Relaxed surfaces of Cs2PaUO6 (Fm-3m)

Miller indices refer to the conventional cell with roughly a = 8.8 Å. A slab's termination, or an adsorbate's site, needn't be the most stable one. Unless it was free, the lattice is the bulk crystal's, which may come from another functional.

A (100) slab (6 Cs, 18 O, 3 Pa and 3 U atoms, net moment 3 μB), relaxed in r2SCAN with the first 10 atoms held:
30
Lattice="6.2331 0 0 0 6.2331 0 0 0 27.4095" pbc="T T F"
O 0 0 12.619
Cs 3.117 0 12.608
Cs 0 3.117 12.608
O 3.117 3.117 12.597
U 0 0 14.812
O 1.551 1.551 14.812
O 4.682 1.551 14.812
Pa 3.117 3.117 14.812
O 1.551 4.682 14.812
O 4.682 4.682 14.812
Cs 3.117 0 8.012
Cs 0 3.117 8.012
O 0 0 8.431
O 3.117 3.117 8.473
Pa 0 0 10.399
O 1.606 1.606 10.384
O 4.627 1.606 10.384
U 3.117 3.117 10.41
O 1.606 4.627 10.384
O 4.627 4.627 10.384
O 0 0 17.009
O 3.117 3.117 17.019
Cs 3.117 0 17.06
Cs 0 3.117 17.06
Pa 0 0 19.197
U 3.117 3.117 19.187
O 1.519 1.519 19.305
O 4.714 1.519 19.305
O 1.519 4.714 19.305
O 4.714 4.714 19.305

A (100) slab (6 Cs, 18 O, 3 Pa and 3 U atoms, net moment 3 μB), relaxed in r2SCAN:
30
Lattice="6.2331 0 0 0 6.2331 0 0 0 29.6241" pbc="T T F"
Cs 3.117 0 8.023
O 0 0 8.422
Pa 0 0 10.334
O 1.682 1.62 10.307
O 4.551 1.62 10.307
O 1.682 4.613 10.307
O 4.551 4.613 10.307
U 3.117 3.117 10.472
O 0 0 12.493
Cs 0 3.117 12.542
Cs 3.117 0 12.581
O 3.117 3.117 12.703
U 0 0 14.812
O 1.515 1.522 14.812
O 4.718 1.522 14.812
Pa 3.117 3.117 14.812
O 1.515 4.712 14.812
O 4.718 4.712 14.812
O 3.117 3.117 16.921
Cs 3.117 0 17.043
O 0 0 17.131
Cs 0 3.117 17.082
U 3.117 3.117 19.153
Pa 0 0 19.29
O 1.682 1.62 19.317
O 4.551 1.62 19.317
O 1.682 4.613 19.317
O 4.551 4.613 19.317
O 0 0 21.202
Cs 3.117 0 21.601

A (110) slab (8 Cs, 24 O, 4 Pa and 4 U atoms, net moment 4 μB), relaxed in r2SCAN:
40
Lattice="6.2331 0 0 0 8.815 0 0 0 28.8616" pbc="T T F"
O 1.374 0 8.432
O 4.864 4.407 8.468
Cs 3.115 2.21 9.361
Cs 3.115 6.605 9.361
Pa 0.08 0 9.829
O 6.224 2.216 9.751
U 6.162 4.407 9.825
O 6.224 6.599 9.751
O 4.657 0 11.174
O 1.54 4.407 11.164
O 1.64 0 11.414
O 4.596 4.407 11.403
O 3.115 2.19 12.841
O 3.115 6.625 12.841
U 3.143 0 12.86
Cs 6.231 2.205 12.878
Pa 3.091 4.407 12.864
Cs 6.231 6.61 12.878
O 4.654 0 14.351
O 1.568 4.407 14.368
O 1.549 0 14.494
O 4.695 4.407 14.511
Pa 0.026 0 15.997
O 0.001 2.218 16.021
Cs 3.119 2.202 15.983
U 6.207 4.407 16.001
O 0.001 6.597 16.021
Cs 3.119 6.613 15.983
O 1.477 4.407 17.448
O 4.754 0 17.459
O 1.577 0 17.698
O 4.693 4.407 17.688
U 3.188 0 19.037
Pa 3.036 4.407 19.032
O 3.126 2.192 19.11
O 3.126 6.623 19.11
Cs 0.002 2.197 19.501
Cs 0.002 6.618 19.501
O 4.486 0 20.393
O 1.743 4.407 20.43

A (210) slab (12 Cs, 36 O, 6 Pa and 6 U atoms, net moment 6 μB), relaxed in r2SCAN:
60
Lattice="8.815 0 0 -4.4075 9.8554 0 0 0 28.2162" pbc="T T F"
Cs 6.685 1.324 8.074
O -0.022 6.372 8.16
O 2.318 8.077 8.901
O -2.328 7.977 9.067
Pa -0.011 7.941 9.202
U 4.406 8.032 9.254
O -0.085 2.825 9.461
O 4.464 2.811 9.477
Cs 2.151 4.769 9.616
Cs -2.164 4.905 9.873
O 0.05 9.794 10.047
O 8.745 0.029 10.173
O 4.368 6.873 11.054
Pa 0.023 1.989 11.205
O 2.327 2.015 11.199
U 4.404 1.976 11.173
O 6.495 1.96 11.177
O 0.021 6.899 11.154
Cs -2.197 8.891 12.136
Cs 2.194 8.88 12.147
O 4.414 4.035 12.163
O -0.001 4.052 12.158
O 4.397 1.049 12.982
O 0.014 0.979 13.148
O -2.211 5.935 13.066
U 0.003 5.931 13.086
O 2.208 5.926 13.105
Pa 4.401 5.927 13.052
Cs 2.206 2.961 14.117
Cs 6.609 2.952 14.099
O -0.006 7.912 14.132
O 4.413 7.857 14.085
O -0.014 4.934 15.068
O 2.2 9.842 15.111
U 4.404 9.838 15.13
O 4.417 4.864 15.235
O -2.196 9.833 15.151
Pa 0.007 9.842 15.164
O 0.001 1.862 16.058
O 4.401 1.879 16.053
Cs -2.211 6.878 16.081
Cs 2.214 6.889 16.069
Pa -0.023 3.924 17.011
U 4.411 3.937 17.043
O 6.488 3.898 17.018
O 2.32 3.954 17.04
O 4.387 8.869 17.062
O 0.039 8.895 17.162
O 0.07 5.884 18.044
O 4.358 5.975 18.169
Cs 2.164 1.008 18.343
Cs 6.664 1.145 18.601
O 4.351 3.102 18.739
O 0.085 3.089 18.755
U 0.002 7.737 18.962
Pa 4.419 7.828 19.014
O -2.08 7.791 19.149
O 2.09 7.692 19.315
Cs 2.13 4.589 20.143
O 4.43 9.397 20.056

A (211) slab (12 Cs, 36 O, 6 Pa and 6 U atoms, net moment 6 μB), relaxed in r2SCAN:
60
Lattice="6.2331 0 0 0 15.268 0 0 0 27.1849" pbc="T T F"
O 5.261 14.229 7.985
O 5.097 6.624 8.151
Cs 6.103 3.888 8.841
Cs 6.104 11.498 8.78
Pa 6.195 0.088 9.186
U 6.202 7.712 9.178
O 3.016 11.315 9.342
O 3.033 3.69 9.378
O 1.447 1.266 9.903
O 4.683 1.334 9.907
O 1.384 8.868 9.928
O 4.704 8.943 9.917
Cs 3.128 6.32 10.71
Cs 3.129 13.95 10.692
O 0.041 6.35 10.815
O 0.036 13.96 10.81
U 3.087 2.574 10.908
Pa 3.096 10.2 10.906
O 1.466 3.871 11.85
O 4.716 3.888 11.824
O 4.727 11.522 11.816
O 1.46 11.511 11.853
O 3.096 1.3 12.564
O 3.093 8.919 12.598
Cs 6.211 1.29 12.707
Pa 6.217 5.103 12.708
Cs 6.21 8.92 12.714
U 6.218 12.728 12.695
O 4.678 13.989 13.544
O 1.561 6.368 13.641
O 4.66 6.369 13.589
O 1.543 13.988 13.596
Cs 3.094 3.799 14.478
U 3.102 7.629 14.49
Cs 3.094 11.437 14.471
Pa 3.101 15.255 14.477
O 6.213 3.789 14.621
O 6.209 11.439 14.587
O 4.582 1.218 15.335
O 4.576 8.846 15.332
O 1.6 1.201 15.361
O 1.61 8.835 15.369
U 6.204 2.515 16.277
Pa 6.213 10.157 16.279
O 3.152 6.397 16.375
O 3.157 14.008 16.37
Cs 0.013 6.407 16.493
Cs 0.011 14.038 16.474
O 1.567 3.755 17.278
O 4.564 3.823 17.282
O 1.588 11.414 17.268
O 4.501 11.49 17.257
O 6.149 1.399 17.807
O 6.133 9.042 17.843
Pa 3.079 5.002 17.998
U 3.086 12.645 18.007
Cs 2.987 1.201 18.344
Cs 2.988 8.86 18.405
O 1.98 13.734 19.034
O 2.145 6.128 19.2
